Relaxed crystal structures

SrBi2 (Cmcm), relaxed in r2SCAN+rVV10:
{"group": "Cmcm", "cell": {"a": 4.906, "b": 17.858, "c": 4.559}, "sites": [["Sr", "4c", 0, 0.1026, 0.25], ["Bi", "4c", 0, 0.4398, 0.25], ["Bi", "4c", 0, 0.7423, 0.25]]}
